Relaxed surfaces of Sc5Al (Cmmm)

Miller indices refer to the conventional cell with roughly a = 4.5 Å, b = 13.7 Å, c = 4.5 Å. A slab's termination, or an adsorbate's site, needn't be the most stable one. Unless it was free, the lattice is the bulk crystal's, which may come from another functional.

A (131) slab (8 Al and 40 Sc atoms), relaxed in RPBE:
48
Lattice="9.7009 0 0 -3.4144 11.1029 0 0 0 22.8996" pbc="T T F"
Sc 7.856 1.019 7.426
Sc 6.259 3.78 7.436
Sc 1.298 6.571 7.426
Sc -0.298 9.331 7.436
Sc -0.198 3.769 7.538
Sc 2.946 9.321 7.538
Sc 1.597 0.909 7.594
Sc 3.172 3.705 7.585
Sc 4.741 6.461 7.594
Sc 6.315 9.257 7.585
Al 4.724 1.002 7.692
Al -1.833 6.553 7.692
Sc 7.862 4.701 10.046
Sc 1.305 10.252 10.046
Sc -0.114 1.889 10.068
Sc 6.371 1.885 10.102
Sc 1.518 4.636 10.106
Al 4.719 4.644 10.082
Sc -0.187 7.437 10.102
Sc 3.029 7.441 10.068
Al -1.839 10.196 10.082
Sc 4.661 10.188 10.106
Sc 3.123 1.896 10.195
Sc 6.266 7.447 10.195
Sc 3.164 5.538 12.704
Sc -3.394 11.089 12.704
Al 1.567 2.789 12.818
Sc 4.769 2.797 12.793
Sc -0.084 5.548 12.798
Sc 6.4 5.544 12.832
Sc -1.789 8.349 12.793
Al 4.711 8.341 12.818
Sc -0.157 11.096 12.832
Sc 3.059 11.1 12.798
Sc 8.125 2.733 12.853
Sc 1.567 8.284 12.853
Al 8.12 0.88 15.208
Al 1.562 6.431 15.208
Sc 1.546 0.973 15.306
Sc 3.114 3.728 15.315
Sc 4.689 6.524 15.306
Sc 6.258 9.28 15.315
Sc 6.484 3.664 15.361
Sc -0.074 9.216 15.361
Sc 4.988 0.863 15.474
Sc 0.027 3.654 15.464
Sc -1.569 6.414 15.474
Sc 3.171 9.205 15.464

A (131) slab with S added as an adsorbate (8 Al, 1 S and 40 Sc atoms), relaxed in RPBE with the first 24 atoms held:
49
Lattice="9.7009 0 0 -3.4144 11.1029 0 0 0 22.8996" pbc="T T F"
Sc 7.856 1.019 6.176
Sc 6.259 3.78 6.186
Sc 1.298 6.571 6.176
Sc -0.298 9.331 6.186
Sc 1.597 0.909 6.344
Sc 3.172 3.705 6.335
Sc -0.198 3.769 6.288
Sc 4.741 6.461 6.344
Sc 2.946 9.321 6.288
Sc 6.315 9.257 6.335
Al 4.724 1.002 6.442
Al -1.833 6.553 6.442
Sc -0.114 1.889 8.818
Al 4.719 4.644 8.832
Sc 7.862 4.701 8.796
Sc 3.029 7.441 8.818
Al -1.839 10.196 8.832
Sc 1.305 10.252 8.796
Sc 3.123 1.896 8.945
Sc 6.371 1.885 8.852
Sc 1.518 4.636 8.856
Sc -0.187 7.437 8.852
Sc 6.266 7.447 8.945
Sc 4.661 10.188 8.856
Sc 3.165 5.542 11.44
Sc -3.387 11.084 11.421
Al 1.563 2.796 11.549
Sc 4.768 2.805 11.546
Sc -0.081 5.561 11.537
Sc -1.789 8.344 11.548
Sc 8.13 2.735 11.597
Sc 6.407 5.546 11.575
Sc 1.582 8.287 11.632
Al 4.718 8.331 11.567
Sc -0.151 11.096 11.628
Sc 3.067 11.101 11.579
Al 8.15 0.887 13.922
Al 1.568 6.407 13.923
Sc 1.514 0.997 14.003
Sc 6.265 9.275 14.036
Sc 3.105 3.738 14.05
Sc 6.501 3.677 14.108
Sc 4.704 6.493 14.072
Sc 0.036 3.664 14.219
Sc -1.59 6.397 14.207
Sc -0.036 9.189 14.24
Sc 5.013 0.859 14.296
Sc 3.148 9.204 14.316
S 1.489 10.126 15.994

A (131) slab with S added as an adsorbate (8 Al, 1 S and 40 Sc atoms), relaxed in RPBE with the first 24 atoms held:
49
Lattice="9.7009 0 0 -3.4144 11.1029 0 0 0 22.8996" pbc="T T F"
Sc 7.856 1.019 6.176
Sc 6.259 3.78 6.186
Sc 1.298 6.571 6.176
Sc -0.298 9.331 6.186
Sc 1.597 0.909 6.344
Sc 3.172 3.705 6.335
Sc -0.198 3.769 6.288
Sc 4.741 6.461 6.344
Sc 2.946 9.321 6.288
Sc 6.315 9.257 6.335
Al 4.724 1.002 6.442
Al -1.833 6.553 6.442
Sc -0.114 1.889 8.818
Al 4.719 4.644 8.832
Sc 7.862 4.701 8.796
Sc 3.029 7.441 8.818
Al -1.839 10.196 8.832
Sc 1.305 10.252 8.796
Sc 3.123 1.896 8.945
Sc 6.371 1.885 8.852
Sc 1.518 4.636 8.856
Sc -0.187 7.437 8.852
Sc 6.266 7.447 8.945
Sc 4.661 10.188 8.856
Sc 3.171 5.54 11.431
Sc 6.473 0.016 11.537
Sc 4.772 2.804 11.548
Sc -1.778 8.362 11.484
Sc -3.395 11.097 11.472
Sc 3.254 0.004 11.614
Sc 8.121 2.744 11.606
Al 1.566 2.8 11.565
Sc -0.075 5.563 11.56
Sc 6.402 5.573 11.627
Sc 1.584 8.28 11.6
Al 4.708 8.339 11.553
Al 1.581 6.429 13.937
Al 8.123 0.88 13.964
Sc 1.553 1.019 14.027
Sc 4.623 6.523 14.049
Sc 3.116 3.745 14.072
Sc 6.482 3.656 14.131
Sc 6.291 9.228 14.094
Sc 5.003 0.893 14.2
Sc 0.027 3.65 14.212
Sc -0.083 9.195 14.183
Sc 3.189 9.247 14.177
Sc -1.56 6.461 14.304
S -1.807 8.468 15.87

A (131) slab with S added as an adsorbate (8 Al, 1 S and 40 Sc atoms), relaxed in RPBE with the first 24 atoms held:
49
Lattice="9.7009 0 0 -3.4144 11.1029 0 0 0 22.8996" pbc="T T F"
Sc 7.856 1.019 6.176
Sc 6.259 3.78 6.186
Sc 1.298 6.571 6.176
Sc -0.298 9.331 6.186
Sc 1.597 0.909 6.344
Sc 3.172 3.705 6.335
Sc -0.198 3.769 6.288
Sc 4.741 6.461 6.344
Sc 2.946 9.321 6.288
Sc 6.315 9.257 6.335
Al 4.724 1.002 6.442
Al -1.833 6.553 6.442
Sc -0.114 1.889 8.818
Al 4.719 4.644 8.832
Sc 7.862 4.701 8.796
Sc 3.029 7.441 8.818
Al -1.839 10.196 8.832
Sc 1.305 10.252 8.796
Sc 3.123 1.896 8.945
Sc 6.371 1.885 8.852
Sc 1.518 4.636 8.856
Sc -0.187 7.437 8.852
Sc 6.266 7.447 8.945
Sc 4.661 10.188 8.856
Sc 3.159 5.531 11.447
Sc 4.772 2.802 11.538
Sc -0.083 5.542 11.523
Sc -3.393 11.091 11.455
Sc 6.479 0.009 11.579
Sc 8.13 2.732 11.584
Al 1.567 2.788 11.559
Sc 6.407 5.538 11.604
Sc -1.787 8.337 11.575
Sc 1.575 8.28 11.629
Al 4.717 8.337 11.601
Sc -0.155 11.098 11.589
Al 8.129 0.905 13.934
Al 1.545 6.399 13.922
Sc 3.121 3.697 14.04
Sc 1.565 0.983 14.051
Sc 6.51 3.617 14.103
Sc 4.679 6.487 14.1
Sc -0.073 9.245 14.114
Sc 6.275 9.297 14.131
Sc 0.027 3.653 14.22
Sc -1.523 6.39 14.169
Sc 4.969 0.874 14.258
Sc 3.192 9.202 14.291
S 4.899 8.198 15.901
